Relaxed structures from a DFT study of the reaction InCl(g) → InCl* (adsorption of a growth species) on H-covered InP(001)-2×2; one H on each dimer

They can include metastable forms, forms that only their symmetry keeps from distorting, and reference structures, such as a clean host or a free molecule. Many lattices were held, and may come from another functional. Learned potentials proposed many of the starting structures, and made any amorphous part.

A slab (1 Cl, 16 H, 25 In and 32 P atoms), relaxed in r2SCAN+rVV10 with the first 28 atoms held:
74
Lattice="11.7716 0 0 0 11.7716 0 0 0 25" pbc="T T F"
H 0.703 0.703 6
H 6.588 0.703 6
H 2.24 2.24 6
H 8.126 2.24 6
H 5.183 5.183 6
H 11.069 5.183 6
H 0.703 6.588 6
H 6.588 6.588 6
H 2.24 8.126 6
H 8.126 8.126 6
H 5.183 11.069 6
H 11.069 11.069 6
P 1.472 1.472 6.929
P 7.357 1.472 6.929
P 4.414 4.414 6.929
P 10.3 4.414 6.929
P 1.472 7.357 6.929
P 7.357 7.357 6.929
P 4.414 10.3 6.929
P 10.3 10.3 6.929
In 2.943 0 8.4
In 8.829 0 8.4
In 0 2.943 8.4
In 5.886 2.943 8.4
In 2.943 5.886 8.4
In 8.829 5.886 8.4
In 0 8.829 8.4
In 5.886 8.829 8.4
P 4.464 1.457 9.889
P 10.236 1.561 9.878
P 7.446 4.351 9.87
P 1.457 4.456 9.865
P 10.347 7.339 9.88
P 4.36 7.443 9.869
P 1.559 10.242 9.859
P 7.343 10.348 9.874
In 0.03 0.02 11.152
In 3.013 3.027 11.239
In 5.908 5.897 11.158
In 8.9 8.906 11.231
In 5.931 0.023 11.487
In 8.886 3.017 11.534
In 0.05 5.911 11.468
In 3.003 8.901 11.504
P 1.498 1.511 12.548
P 7.386 7.394 12.548
P 4.432 4.522 12.635
P 10.394 10.335 12.618
P 1.537 7.388 13.008
P 7.398 1.519 13.066
P 10.374 4.462 13.098
P 4.463 10.347 13.086
In 9.141 0.001 14.275
In 2.916 0.301 14.267
In 0.136 2.731 14.31
In 5.665 3.052 14.279
In 8.759 6.122 14.254
In 5.965 8.591 14.278
In 11.676 8.898 14.314
In 3.174 5.914 14.403
P 8.101 9.637 15.429
P 2.277 3.695 15.49
P 6.638 5.199 15.479
P 0.774 11.101 15.481
P 9.657 8.069 15.704
P 10.978 0.882 15.841
P 3.833 2.124 15.814
P 5.103 6.778 15.871
Cl 1.183 7.202 16.614
H 1.936 3.998 16.828
H 7.008 4.88 16.807
H 7.797 9.925 16.783
H 1.153 10.81 16.816
In 11.182 8.478 18.065

A slab (1 Cl, 16 H, 25 In and 32 P atoms), relaxed in r2SCAN+rVV10 with the first 28 atoms held:
74
Lattice="11.7716 0 0 0 11.7716 0 0 0 25" pbc="T T F"
H 0.703 0.703 6
H 6.588 0.703 6
H 2.24 2.24 6
H 8.126 2.24 6
H 5.183 5.183 6
H 11.069 5.183 6
H 0.703 6.588 6
H 6.588 6.588 6
H 2.24 8.126 6
H 8.126 8.126 6
H 5.183 11.069 6
H 11.069 11.069 6
P 1.472 1.472 6.929
P 7.357 1.472 6.929
P 4.414 4.414 6.929
P 10.3 4.414 6.929
P 1.472 7.357 6.929
P 7.357 7.357 6.929
P 4.414 10.3 6.929
P 10.3 10.3 6.929
In 2.943 0 8.4
In 8.829 0 8.4
In 0 2.943 8.4
In 5.886 2.943 8.4
In 2.943 5.886 8.4
In 8.829 5.886 8.4
In 0 8.829 8.4
In 5.886 8.829 8.4
P 4.462 1.454 9.889
P 10.242 1.552 9.87
P 7.442 4.353 9.858
P 1.459 4.462 9.865
P 10.352 7.342 9.881
P 4.353 7.448 9.878
P 1.562 10.238 9.87
P 7.342 10.345 9.873
In 0.049 0.035 11.16
In 2.987 3.004 11.237
In 5.927 5.915 11.15
In 8.88 8.884 11.232
In 5.93 0.02 11.486
In 8.89 3.016 11.503
In 0.046 5.907 11.47
In 3.003 8.904 11.533
P 1.464 1.544 12.587
P 4.469 4.482 12.593
P 7.42 7.353 12.574
P 10.355 10.364 12.596
P 10.371 4.448 13.042
P 7.408 1.522 13.051
P 1.528 7.383 13.067
P 4.469 10.355 13.1
In 9.146 0.034 14.293
In 2.917 0.326 14.267
In 5.693 3.048 14.278
In 3.241 5.861 14.326
In 8.842 6.09 14.31
In 6 8.596 14.262
In 11.646 8.976 14.266
In 0.088 2.789 14.382
P 8.117 9.652 15.429
P 2.287 3.704 15.489
P 6.655 5.205 15.483
P 0.783 11.115 15.476
P 9.682 8.094 15.707
P 3.853 2.142 15.814
P 5.11 6.78 15.844
P 10.983 0.886 15.869
Cl 10.563 4.821 16.633
H 1.962 4.025 16.827
H 6.962 4.842 16.819
H 7.806 9.934 16.783
H 1.12 10.763 16.805
In 9.284 6.582 18.081

A slab (1 Cl, 16 H, 25 In and 32 P atoms), relaxed in r2SCAN+rVV10 with the first 28 atoms held:
74
Lattice="11.7716 0 0 0 11.7716 0 0 0 25" pbc="T T F"
H 0.703 0.703 6
H 6.588 0.703 6
H 2.24 2.24 6
H 8.126 2.24 6
H 5.183 5.183 6
H 11.069 5.183 6
H 0.703 6.588 6
H 6.588 6.588 6
H 2.24 8.126 6
H 8.126 8.126 6
H 5.183 11.069 6
H 11.069 11.069 6
P 1.472 1.472 6.929
P 7.357 1.472 6.929
P 4.414 4.414 6.929
P 10.3 4.414 6.929
P 1.472 7.357 6.929
P 7.357 7.357 6.929
P 4.414 10.3 6.929
P 10.3 10.3 6.929
In 2.943 0 8.4
In 8.829 0 8.4
In 0 2.943 8.4
In 5.886 2.943 8.4
In 2.943 5.886 8.4
In 8.829 5.886 8.4
In 0 8.829 8.4
In 5.886 8.829 8.4
P 4.454 1.459 9.873
P 10.241 1.562 9.876
P 7.446 4.356 9.859
P 1.458 4.461 9.875
P 10.352 7.34 9.883
P 4.353 7.444 9.884
P 1.56 10.237 9.87
P 7.343 10.343 9.862
In 0.025 0.016 11.154
In 3.017 3.025 11.238
In 5.914 5.896 11.161
In 8.895 8.905 11.228
In 5.93 0.033 11.452
In 8.88 3.02 11.519
In 0.045 5.911 11.482
In 3.002 8.907 11.537
P 7.404 7.381 12.547
P 1.512 1.498 12.551
P 4.528 4.427 12.635
P 10.327 10.392 12.62
P 7.38 1.523 13.011
P 10.342 4.481 13.098
P 1.519 7.391 13.063
P 4.486 10.367 13.084
In 9.03 0.035 14.324
In 2.955 0.324 14.281
In 0.161 2.798 14.254
In 3.271 5.878 14.276
In 8.786 6.189 14.313
In 6.006 8.617 14.262
In 11.562 8.927 14.265
In 5.76 3.016 14.408
P 0.826 11.054 15.446
P 2.292 3.727 15.456
P 6.649 5.235 15.512
P 8.154 9.594 15.464
P 11.046 0.855 15.726
P 5.091 6.808 15.829
P 9.724 8.046 15.825
P 3.822 2.149 15.855
Cl 7.767 1.758 16.62
H 1.926 4.057 16.783
H 7.764 9.877 16.798
H 1.126 10.764 16.8
H 6.985 4.938 16.852
In 9.505 0.436 18.074

A slab (1 Cl, 16 H, 25 In and 32 P atoms), relaxed in r2SCAN+rVV10 with the first 28 atoms held:
74
Lattice="11.7716 0 0 0 11.7716 0 0 0 25" pbc="T T F"
H 0.703 0.703 6
H 6.588 0.703 6
H 2.24 2.24 6
H 8.126 2.24 6
H 5.183 5.183 6
H 11.069 5.183 6
H 0.703 6.588 6
H 6.588 6.588 6
H 2.24 8.126 6
H 8.126 8.126 6
H 5.183 11.069 6
H 11.069 11.069 6
P 1.472 1.472 6.929
P 7.357 1.472 6.929
P 4.414 4.414 6.929
P 10.3 4.414 6.929
P 1.472 7.357 6.929
P 7.357 7.357 6.929
P 4.414 10.3 6.929
P 10.3 10.3 6.929
In 2.943 0 8.4
In 8.829 0 8.4
In 0 2.943 8.4
In 5.886 2.943 8.4
In 2.943 5.886 8.4
In 8.829 5.886 8.4
In 0 8.829 8.4
In 5.886 8.829 8.4
P 4.47 1.45 9.887
P 10.24 1.559 9.873
P 7.446 4.351 9.865
P 1.456 4.461 9.868
P 10.348 7.342 9.884
P 4.355 7.445 9.871
P 1.561 10.238 9.864
P 7.338 10.352 9.871
In 0.029 0.018 11.151
In 3.004 3.011 11.224
In 5.929 5.918 11.15
In 8.885 8.902 11.232
In 5.934 0.023 11.498
In 8.875 3.001 11.523
In 0.046 5.909 11.477
In 3.02 8.916 11.517
P 1.509 1.495 12.553
P 4.483 4.474 12.598
P 7.37 7.414 12.566
P 10.339 10.382 12.612
P 1.528 7.414 13.03
P 7.419 1.499 13.078
P 10.347 4.458 13.069
P 4.486 10.338 13.101
In 2.912 0.251 14.272
In 0.081 2.712 14.26
In 5.746 3.064 14.284
In 3.256 5.927 14.27
In 8.81 6.183 14.25
In 11.588 8.93 14.263
In 6.041 8.659 14.362
In 9.093 11.731 14.378
P 2.177 3.811 15.413
P 6.665 5.228 15.474
P 8.237 9.522 15.519
P 0.767 11.087 15.476
P 3.737 2.246 15.684
P 5.096 6.778 15.847
P 9.796 7.956 15.799
P 10.995 0.892 15.851
Cl 5.911 11.747 16.321
H 1.87 4.094 16.766
H 7.012 4.902 16.808
H 1.109 10.755 16.809
H 7.923 9.814 16.862
In 4.636 1.287 18.162

A slab (1 Cl, 16 H, 25 In and 32 P atoms), relaxed in r2SCAN+rVV10 with the first 28 atoms held:
74
Lattice="11.7716 0 0 0 11.7716 0 0 0 25" pbc="T T F"
H 0.703 0.703 6
H 6.588 0.703 6
H 2.24 2.24 6
H 8.126 2.24 6
H 5.183 5.183 6
H 11.069 5.183 6
H 0.703 6.588 6
H 6.588 6.588 6
H 2.24 8.126 6
H 8.126 8.126 6
H 5.183 11.069 6
H 11.069 11.069 6
P 1.472 1.472 6.929
P 7.357 1.472 6.929
P 4.414 4.414 6.929
P 10.3 4.414 6.929
P 1.472 7.357 6.929
P 7.357 7.357 6.929
P 4.414 10.3 6.929
P 10.3 10.3 6.929
In 2.943 0 8.4
In 8.829 0 8.4
In 0 2.943 8.4
In 5.886 2.943 8.4
In 2.943 5.886 8.4
In 8.829 5.886 8.4
In 0 8.829 8.4
In 5.886 8.829 8.4
P 4.469 1.45 9.879
P 10.233 1.567 9.878
P 7.452 4.347 9.868
P 1.454 4.464 9.869
P 10.35 7.339 9.879
P 4.354 7.447 9.879
P 1.566 10.233 9.863
P 7.338 10.351 9.869
In 0.04 0.029 11.136
In 5.928 5.912 11.145
In 3.005 3.01 11.219
In 8.889 8.903 11.222
In 5.937 0.032 11.486
In 8.886 3.02 11.548
In 0.038 5.908 11.481
In 3.009 8.909 11.534
P 1.514 1.499 12.546
P 4.493 4.46 12.591
P 7.409 7.38 12.554
P 10.364 10.37 12.585
P 1.507 7.408 13.049
P 7.404 1.51 13.078
P 10.361 4.474 13.105
P 4.476 10.367 13.099
In 2.915 0.304 14.298
In 0.114 2.719 14.275
In 5.695 3.045 14.318
In 3.19 5.846 14.25
In 8.819 6.199 14.312
In 6.039 8.65 14.261
In 11.568 8.939 14.289
In 9.135 11.762 14.306
P 2.262 3.701 15.45
P 6.676 5.2 15.483
P 8.181 9.593 15.472
P 0.771 11.095 15.468
P 5.088 6.754 15.731
P 10.988 0.892 15.834
P 3.825 2.15 15.827
P 9.741 8.034 15.837
H 1.925 4.045 16.78
H 6.976 4.97 16.847
H 7.847 9.907 16.811
H 1.105 10.772 16.805
In 5.106 8.469 18.054
Cl 7.249 7.377 18.603

A slab (1 Cl, 16 H, 25 In and 32 P atoms), relaxed in r2SCAN+rVV10 with the first 28 atoms held:
74
Lattice="11.7716 0 0 0 11.7716 0 0 0 25" pbc="T T F"
H 0.703 0.703 6
H 6.588 0.703 6
H 2.24 2.24 6
H 8.126 2.24 6
H 5.183 5.183 6
H 11.069 5.183 6
H 0.703 6.588 6
H 6.588 6.588 6
H 2.24 8.126 6
H 8.126 8.126 6
H 5.183 11.069 6
H 11.069 11.069 6
P 1.472 1.472 6.929
P 7.357 1.472 6.929
P 4.414 4.414 6.929
P 10.3 4.414 6.929
P 1.472 7.357 6.929
P 7.357 7.357 6.929
P 4.414 10.3 6.929
P 10.3 10.3 6.929
In 2.943 0 8.4
In 8.829 0 8.4
In 0 2.943 8.4
In 5.886 2.943 8.4
In 2.943 5.886 8.4
In 8.829 5.886 8.4
In 0 8.829 8.4
In 5.886 8.829 8.4
P 4.465 1.454 9.88
P 10.236 1.562 9.877
P 7.45 4.348 9.866
P 1.449 4.47 9.868
P 10.357 7.334 9.877
P 4.354 7.445 9.879
P 1.563 10.233 9.864
P 7.335 10.353 9.866
In 0.033 0.021 11.143
In 5.919 5.903 11.146
In 2.995 3.011 11.215
In 8.89 8.898 11.205
In 5.928 0.029 11.486
In 8.884 3.015 11.54
In 0.037 5.906 11.494
In 2.996 8.895 11.533
P 1.499 1.503 12.542
P 7.411 7.377 12.534
P 4.474 4.466 12.594
P 10.357 10.355 12.59
P 7.396 1.515 13.069
P 10.36 4.462 13.107
P 1.51 7.397 13.073
P 4.465 10.358 13.085
In 6.044 8.655 14.233
In 9.131 0.001 14.29
In 2.914 0.311 14.277
In 0.126 2.722 14.295
In 5.67 3.034 14.307
In 3.191 5.827 14.296
In 8.812 6.191 14.286
In 11.571 8.941 14.299
P 8.167 9.603 15.45
P 2.269 3.681 15.485
P 6.666 5.201 15.454
P 0.768 11.099 15.464
P 5.116 6.784 15.724
P 10.978 0.888 15.834
P 3.83 2.121 15.834
P 9.714 8.035 15.824
H 1.968 4.03 16.821
H 6.947 4.895 16.809
H 7.792 9.92 16.777
H 1.106 10.773 16.799
Cl 4.352 4.584 18.502
In 5.127 6.94 18.691

A slab (1 Cl, 16 H, 25 In and 32 P atoms), relaxed in r2SCAN+rVV10 with the first 28 atoms held:
74
Lattice="11.7716 0 0 0 11.7716 0 0 0 25" pbc="T T F"
H 0.703 0.703 6
H 6.588 0.703 6
H 2.24 2.24 6
H 8.126 2.24 6
H 5.183 5.183 6
H 11.069 5.183 6
H 0.703 6.588 6
H 6.588 6.588 6
H 2.24 8.126 6
H 8.126 8.126 6
H 5.183 11.069 6
H 11.069 11.069 6
P 1.472 1.472 6.929
P 7.357 1.472 6.929
P 4.414 4.414 6.929
P 10.3 4.414 6.929
P 1.472 7.357 6.929
P 7.357 7.357 6.929
P 4.414 10.3 6.929
P 10.3 10.3 6.929
In 2.943 0 8.4
In 8.829 0 8.4
In 0 2.943 8.4
In 5.886 2.943 8.4
In 2.943 5.886 8.4
In 8.829 5.886 8.4
In 0 8.829 8.4
In 5.886 8.829 8.4
P 4.464 1.453 9.883
P 10.234 1.56 9.878
P 7.446 4.349 9.864
P 1.462 4.457 9.864
P 10.345 7.346 9.87
P 4.355 7.445 9.882
P 1.562 10.239 9.867
P 7.339 10.35 9.874
In 0.042 0.033 11.149
In 2.998 3.003 11.234
In 5.93 5.911 11.159
In 8.872 8.882 11.23
In 0.041 5.912 11.448
In 5.935 0.034 11.485
In 8.892 3.026 11.534
In 3.007 8.911 11.532
P 1.469 1.534 12.576
P 4.488 4.457 12.602
P 7.423 7.35 12.58
P 10.371 10.343 12.587
P 1.512 7.386 13.035
P 7.398 1.528 13.079
P 10.357 4.503 13.056
P 4.48 10.364 13.094
In 2.917 0.319 14.26
In 0.092 2.831 14.319
In 5.697 3.067 14.343
In 3.229 5.878 14.273
In 5.997 8.598 14.262
In 11.553 8.872 14.276
In 9.084 11.721 14.261
In 8.802 6.125 14.378
P 0.816 11.002 15.443
P 2.268 3.725 15.47
P 6.607 5.243 15.519
P 8.147 9.575 15.454
P 11.05 0.821 15.709
P 3.806 2.143 15.828
P 5.043 6.807 15.825
P 9.712 8.027 15.845
Cl 9.732 3.802 16.555
H 1.931 4.059 16.804
H 7.806 9.92 16.785
H 1.123 10.728 16.798
H 6.935 4.944 16.86
In 9.741 1.685 18.059

A slab (1 Cl, 16 H, 25 In and 32 P atoms), relaxed in r2SCAN+rVV10 with the first 28 atoms held:
74
Lattice="11.7716 0 0 0 11.7716 0 0 0 25" pbc="T T F"
H 0.703 0.703 6
H 6.588 0.703 6
H 2.24 2.24 6
H 8.126 2.24 6
H 5.183 5.183 6
H 11.069 5.183 6
H 0.703 6.588 6
H 6.588 6.588 6
H 2.24 8.126 6
H 8.126 8.126 6
H 5.183 11.069 6
H 11.069 11.069 6
P 1.472 1.472 6.929
P 7.357 1.472 6.929
P 4.414 4.414 6.929
P 10.3 4.414 6.929
P 1.472 7.357 6.929
P 7.357 7.357 6.929
P 4.414 10.3 6.929
P 10.3 10.3 6.929
In 2.943 0 8.4
In 8.829 0 8.4
In 0 2.943 8.4
In 5.886 2.943 8.4
In 2.943 5.886 8.4
In 8.829 5.886 8.4
In 0 8.829 8.4
In 5.886 8.829 8.4
P 4.46 1.454 9.88
P 10.247 1.557 9.87
P 7.446 4.355 9.859
P 1.46 4.46 9.875
P 10.351 7.342 9.888
P 4.351 7.445 9.879
P 1.561 10.237 9.87
P 7.343 10.342 9.862
In 0.024 0.011 11.159
In 3.017 3.02 11.238
In 5.916 5.903 11.152
In 8.897 8.912 11.236
In 5.938 0.026 11.465
In 8.891 3.015 11.506
In 0.048 5.909 11.483
In 3.005 8.904 11.533
P 7.383 7.398 12.547
P 1.504 1.505 12.552
P 4.514 4.446 12.627
P 10.314 10.409 12.632
P 7.42 1.504 13.009
P 10.353 4.462 13.085
P 1.516 7.405 13.062
P 4.492 10.347 13.097
In 2.876 0.23 14.259
In 0.083 2.707 14.281
In 5.788 3.004 14.33
In 3.259 5.891 14.275
In 8.801 6.185 14.262
In 6.024 8.617 14.312
In 11.549 8.935 14.269
In 9.061 0.031 14.401
P 2.217 3.755 15.432
P 6.66 5.217 15.484
P 8.166 9.58 15.489
P 0.747 11.081 15.475
P 3.765 2.181 15.717
P 5.094 6.771 15.845
P 9.722 8.007 15.809
P 10.988 0.892 15.869
Cl 7.094 1.375 16.629
H 1.909 4.042 16.786
H 7.056 4.944 16.818
H 7.826 9.878 16.829
H 1.102 10.753 16.805
In 5.311 2.675 18.051
